Relaxed point defects in ZrAuNi (Pnma)

Each is one defect in a periodic cell, named by the atoms that it adds and removes. Nearby atoms may have rearranged, and its site needn't be the most stable one. Unless it was free, the lattice is the bulk crystal's, which may come from another functional.

One Zr vacancy (Au16Ni16Zr15), relaxed in r2SCAN:
47
Lattice="-6.5612 -7.3537 0 6.5612 -7.3537 0 6.5612 0 8.2384" pbc="T T T"
Au 0.983 -10.135 0.482
Au 0.949 -6.435 0.512
Au 0.983 -2.735 0.482
Au 0.953 -13.789 0.6
Ni -1.724 -6.435 1.015
Ni -1.764 -10.078 1.092
Ni 4.797 -10.146 1.092
Ni 4.819 -6.435 1.139
Zr 2.973 -8.243 1.541
Zr 2.973 -4.627 1.541
Zr 2.96 -11.974 1.556
Zr -3.601 -8.25 1.556
Zr -0.314 -11.898 2.555
Zr 6.248 -8.326 2.555
Zr -0.335 -8.246 2.55
Zr -0.335 -4.625 2.55
Ni 1.565 -10.036 2.974
Ni 1.571 -6.435 3.011
Ni 1.565 -2.834 2.974
Ni 7.919 -6.435 3.165
Au -2.364 -6.435 3.54
Au 4.298 -10.049 3.655
Au 4.363 -6.435 3.699
Au 4.298 -2.821 3.655
Au 2.266 -11.89 4.606
Au 8.828 -8.334 4.606
Au 2.321 -8.253 4.656
Au 2.321 -4.617 4.656
Ni 4.949 -11.991 5.201
Ni -1.612 -8.233 5.201
Ni 6.334 -7.626 5.175
Ni 6.334 -5.244 5.175
Zr 6.842 -10.241 5.647
Zr 6.842 -2.63 5.647
Zr 0.304 -6.435 5.709
Zr 3.797 -6.435 6.537
Zr 10.011 -6.435 6.649
Zr 3.495 -10.179 6.723
Zr 3.495 -2.691 6.723
Ni 8.143 -8.235 7.033
Ni 8.143 -4.635 7.033
Ni 1.804 -8.169 7.156
Ni 1.804 -4.702 7.156
Au 5.541 -8.338 7.58
Au 5.541 -4.532 7.58
Au 5.534 -11.978 7.705
Au 5.534 -0.892 7.705
